Relaxed point defects in LaPd2Pt3 (P6/mmm)

Each is one defect in a periodic cell, named by the atoms that it adds and removes. Nearby atoms may have rearranged, and its site needn't be the most stable one. Unless it was free, the lattice is the bulk crystal's, which may come from another functional.

One La vacancy (La7Pd16Pt24), relaxed in LDA:
47
Lattice="-2.6492 4.5886 -8.728 2.6492 -4.5886 -8.728 -5.2984 -9.1771 0" pbc="T T T"
Pt -3.966 -6.873 -15.261
Pt -1.332 -2.304 -15.261
La 0 0 -13.203
Pd -2.644 -7.645 -13.075
Pd -5.293 -6.115 -13.092
La -2.649 -4.589 -13.092
Pd -0.005 -3.062 -13.092
Pd -2.654 -1.532 -13.075
Pt -2.649 -9.182 -10.886
Pt -3.977 -6.88 -10.886
Pt -1.32 -6.88 -10.891
Pt -5.286 -4.587 -10.923
Pt -0.013 -4.59 -10.923
Pt -3.979 -2.297 -10.891
Pt -1.321 -2.297 -10.886
Pt 1.318 -2.282 -10.925
Pt -2.65 0.005 -10.886
Pt -1.318 2.282 -10.925
Pd -2.651 -10.806 -8.728
Pd -2.642 -7.644 -8.728
Pd -5.385 -6.07 -8.728
Pd 0.076 -6.074 -8.728
La -2.649 -4.589 -8.728
Pd -5.374 -3.103 -8.728
Pd 0.086 -3.107 -8.728
Pd -2.656 -1.534 -8.728
La 0 0 -8.728
Pd -2.648 1.628 -8.728
Pt -2.649 -9.182 -6.571
Pt -3.977 -6.88 -6.571
Pt -1.32 -6.88 -6.565
Pt -3.979 -2.297 -6.565
Pt -1.321 -2.297 -6.571
Pt -2.65 0.005 -6.571
Pt -5.286 -4.587 -6.533
Pt -0.013 -4.59 -6.533
Pt 1.318 -2.282 -6.531
Pt -1.318 2.282 -6.531
Pd -2.644 -7.645 -4.381
Pd -5.293 -6.115 -4.364
La -2.649 -4.589 -4.364
Pd -0.005 -3.062 -4.364
Pd -2.654 -1.532 -4.381
La 0 0 -4.254
Pt -3.966 -6.873 -2.195
Pt -1.332 -2.304 -2.195
La -2.649 -4.589 0

One Pd vacancy (La8Pd15Pt24), relaxed in LDA:
47
Lattice="-2.6492 4.5886 -8.728 2.6492 -4.5886 -8.728 -5.2984 -9.1771 0" pbc="T T T"
Pt -3.996 -6.876 -15.317
Pt -1.32 -2.297 -15.263
Pd -2.639 -7.642 -13.092
Pd -5.3 -6.119 -13.118
La -2.644 -4.586 -13.089
Pd 0.002 -3.058 -13.071
Pd -2.651 -1.53 -13.092
La -0.003 -0.002 -13.092
Pt -3.955 -11.46 -10.856
Pt -2.654 -9.2 -10.867
Pt -3.98 -6.891 -10.912
Pt -1.321 -6.898 -10.904
Pt -5.308 -4.59 -10.912
Pt 0.008 -4.591 -10.892
Pt -3.985 -2.283 -10.904
Pt -1.323 -2.286 -10.892
Pt -2.649 0.005 -10.921
Pt -1.326 2.294 -10.921
La -2.65 -13.637 -8.728
La -0.13 -9.252 -8.728
La -5.187 -9.242 -8.728
Pd -2.659 -7.632 -8.728
Pd 0.03 -6.157 -8.728
Pd -5.33 -6.136 -8.728
La -2.647 -4.587 -8.728
Pd -5.29 -3.076 -8.728
Pd -0.009 -3.064 -8.728
Pd -2.668 -1.484 -8.728
Pd -2.649 1.529 -8.728
Pt -3.955 -11.46 -6.6
Pt -2.654 -9.2 -6.589
Pt -1.321 -6.898 -6.552
Pt 0.008 -4.591 -6.564
Pt -3.985 -2.283 -6.552
Pt -1.323 -2.286 -6.564
Pt -3.98 -6.891 -6.544
Pt -5.308 -4.59 -6.544
Pt -2.649 0.005 -6.535
Pt -1.326 2.294 -6.535
Pd -2.639 -7.642 -4.364
La -2.644 -4.586 -4.367
Pd 0.002 -3.058 -4.386
Pd -2.651 -1.53 -4.364
La -0.003 -0.002 -4.364
Pd -5.3 -6.119 -4.339
Pt -1.32 -2.297 -2.193
Pt -3.996 -6.876 -2.139

One Pt vacancy (La8Pd16Pt23), relaxed in LDA:
47
Lattice="-2.6492 4.5886 -8.728 2.6492 -4.5886 -8.728 -5.2984 -9.1771 0" pbc="T T T"
Pt -3.939 -6.876 -15.274
Pt -1.322 -2.284 -15.274
Pd -2.658 -7.698 -13.141
Pd -5.296 -6.128 -13.092
La -2.65 -4.605 -13.079
Pd 0.003 -3.053 -13.099
Pd -2.665 -1.54 -13.089
La -0.003 -0.009 -13.082
Pt -3.97 -11.461 -10.929
Pt -2.649 -9.177 -10.913
Pt -6.62 -6.873 -10.891
Pt -3.974 -6.883 -10.91
Pt -1.328 -6.893 -10.929
Pt -5.298 -4.589 -10.907
Pt 0 -4.589 -10.913
Pt -3.977 -2.304 -10.891
Pt -1.325 -2.294 -10.91
Pt -2.649 0 -10.907
Pd -2.647 -10.716 -8.728
La -5.297 -9.16 -8.741
Pd -2.652 -7.638 -8.728
Pd -5.289 -6.068 -8.679
Pd -0.016 -6.129 -8.731
La -2.647 -4.58 -8.738
Pd -5.307 -3.11 -8.679
Pd 0.016 -3.048 -8.731
Pd -2.652 -1.536 -8.721
Pd -2.646 1.536 -8.721
Pt -3.954 -11.489 -6.546
Pt -2.649 -9.177 -6.546
Pt -6.6 -6.868 -6.546
Pt -4.009 -6.89 -6.546
Pt -1.344 -6.865 -6.546
Pt 0 -4.589 -6.546
Pt -3.996 -2.309 -6.546
Pt -1.328 -2.305 -6.546
Pt -2.649 0 -6.546
La -5.297 -9.16 -4.351
Pd -2.652 -7.638 -4.364
Pd -5.289 -6.068 -4.413
La -2.647 -4.58 -4.354
Pd 0.016 -3.048 -4.361
Pd -2.652 -1.536 -4.371
Pt -3.974 -6.883 -2.182
Pt -1.325 -2.294 -2.182
La -2.65 -4.605 -0.013
La -0.003 -0.009 -0.01
